Relaxed structures: Fm-3m Pt(110) on P63/mmc CrSb(10-11)

5 cells of Pt(110) on 2 of CrSb(10-11), with [1-1-1] along [2-1-1-3]; the film is strained by +1.8% and −1.8% in the plane and +0.3% along its normal. The learned potential PET-MAD placed the film on the substrate, for up to three pairs of terminations. DFT then relaxed up to 6 Å on each side of the interface, with the rest of the substrate held and the rest of the film rigid, and the same atoms of each slab alone.

The interface (16 Cr, 45 Pt and 16 Sb atoms), relaxed in r2SCAN+rVV10:
77
Lattice="2.0805 6.5761 0 -8.3219 0 0 0 0 35.84" pbc="T T F"
Sb -6.241 1.145 6.558
Sb -2.08 1.145 6.558
Cr -4.161 2.953 6.809
Cr 0 2.953 6.809
Sb -6.241 4.762 7.061
Sb -2.08 4.762 7.061
Cr -4.161 0.652 8.317
Cr 0 0.652 8.317
Sb -4.161 3.119 9.573
Sb 0 3.119 9.573
Cr -6.241 4.928 9.824
Cr -2.08 4.928 9.824
Sb -6.241 0.16 10.075
Sb -2.08 0.16 10.075
Cr -6.241 2.627 11.331
Cr -2.08 2.627 11.331
Sb -6.25 5.057 12.606
Sb -2.068 5.084 12.587
Cr -6.262 0.315 12.806
Cr -2.071 0.3 12.862
Sb -4.154 2.09 13.05
Sb -0.016 2.108 13.154
Cr -4.117 4.561 14.326
Cr -0.036 4.546 14.399
Sb -6.217 0.472 15.53
Sb -1.979 0.372 15.723
Cr -4.076 2.24 15.775
Sb -6.209 3.918 15.971
Cr 0.011 2.246 16.148
Sb -2.157 4.151 16.33
Cr -4.201 0.229 17.288
Cr -6.048 6.193 17.287
Pt -6.483 1.28 18.238
Pt -2.968 2.441 18.211
Pt 0.936 3.851 18.308
Pt -3.776 5.106 18.364
Pt 0.044 6.43 18.483
Pt -0.515 1.86 19.61
Pt -5.134 3.154 19.75
Pt -1.419 4.419 19.694
Pt -4.323 0.513 19.809
Pt -5.957 5.786 19.812
Pt -6.602 1.183 21.138
Pt -2.828 2.484 21.088
Pt 0.875 3.795 21.121
Pt -3.673 5.114 21.177
Pt 0.073 6.433 21.182
Pt -4.302 0.519 22.549
Pt -0.565 1.835 22.501
Pt -5.143 3.139 22.526
Pt -1.398 4.444 22.525
Pt -5.975 5.77 22.557
Pt -6.602 1.167 23.93
Pt -2.857 2.483 23.93
Pt 0.888 3.798 23.93
Pt -3.689 5.113 23.93
Pt 0.056 6.428 23.93
Pt -4.313 0.51 25.295
Pt -0.568 1.826 25.295
Pt -5.145 3.141 25.295
Pt -1.4 4.456 25.295
Pt -5.977 5.771 25.295
Pt -6.6 1.169 26.68
Pt -2.856 2.485 26.68
Pt 0.889 3.8 26.68
Pt -3.688 5.115 26.68
Pt 0.057 6.43 26.68
Pt -4.308 0.51 28.179
Pt -0.563 1.826 28.179
Pt -5.14 3.141 28.179
Pt -1.395 4.456 28.179
Pt -5.972 5.771 28.179
Pt -6.595 1.167 29.358
Pt -2.85 2.483 29.358
Pt 0.895 3.798 29.358
Pt -3.682 5.113 29.358
Pt 0.063 6.428 29.358

The slab of P63/mmc CrSb(10-11) alone (16 Cr and 16 Sb atoms), relaxed in r2SCAN+rVV10:
32
Lattice="2.0805 6.5761 0 -8.3219 0 0 0 0 24" pbc="T T F"
Sb -6.241 1.145 6.599
Sb -2.08 1.145 6.599
Cr -4.161 2.953 6.851
Cr 0 2.953 6.851
Sb -6.241 4.762 7.102
Sb -2.08 4.762 7.102
Cr -4.161 0.652 8.358
Cr 0 0.652 8.358
Sb -4.161 3.119 9.614
Sb 0 3.119 9.614
Cr -6.241 4.928 9.865
Cr -2.08 4.928 9.865
Sb -6.241 0.16 10.116
Sb -2.08 0.16 10.116
Cr -6.241 2.627 11.372
Cr -2.08 2.627 11.372
Sb -6.246 5.067 12.655
Sb -2.085 5.067 12.655
Cr -6.245 0.315 12.908
Cr -2.084 0.315 12.908
Sb -4.162 2.131 13.071
Sb -0.001 2.131 13.071
Cr -4.164 4.538 14.438
Cr -0.004 4.538 14.438
Sb -6.249 0.424 15.69
Sb -2.088 0.424 15.69
Cr -4.167 2.208 15.849
Cr -0.007 2.208 15.849
Sb -6.246 3.956 16.219
Sb -2.085 3.956 16.219
Cr -6.249 6.395 17.277
Cr -2.088 6.395 17.277

The strained slab of Fm-3m Pt(110) alone (45 Pt atoms), relaxed in r2SCAN+rVV10:
45
Lattice="2.0805 6.5761 0 -8.3219 0 0 0 0 24" pbc="T T F"
Pt -6.599 1.299 6.594
Pt -2.854 2.614 6.594
Pt 0.891 3.929 6.594
Pt -3.686 5.244 6.594
Pt 0.059 6.559 6.594
Pt -4.311 0.64 7.765
Pt -0.566 1.955 7.765
Pt -5.143 3.27 7.765
Pt -1.398 4.586 7.765
Pt -5.975 5.901 7.765
Pt -6.601 1.295 9.272
Pt -2.856 2.61 9.272
Pt 0.889 3.925 9.272
Pt -3.689 5.24 9.272
Pt 0.056 6.556 9.272
Pt -4.313 0.636 10.611
Pt -0.569 1.951 10.611
Pt -5.146 3.267 10.611
Pt -1.401 4.582 10.611
Pt -5.978 5.897 10.611
Pt -6.602 1.295 12.009
Pt -2.857 2.61 12.009
Pt 0.887 3.925 12.009
Pt -3.69 5.24 12.009
Pt 0.055 6.556 12.009
Pt -4.314 0.637 13.374
Pt -0.569 1.953 13.374
Pt -5.146 3.268 13.374
Pt -1.401 4.583 13.374
Pt -5.978 5.898 13.374
Pt -6.601 1.296 14.759
Pt -2.856 2.612 14.759
Pt 0.888 3.927 14.759
Pt -3.689 5.242 14.759
Pt 0.056 6.557 14.759
Pt -4.309 0.637 16.258
Pt -0.564 1.953 16.258
Pt -5.141 3.268 16.258
Pt -1.396 4.583 16.258
Pt -5.973 5.898 16.258
Pt -6.596 1.294 17.438
Pt -2.851 2.61 17.438
Pt 0.894 3.925 17.438
Pt -3.683 5.24 17.438
Pt 0.062 6.555 17.438
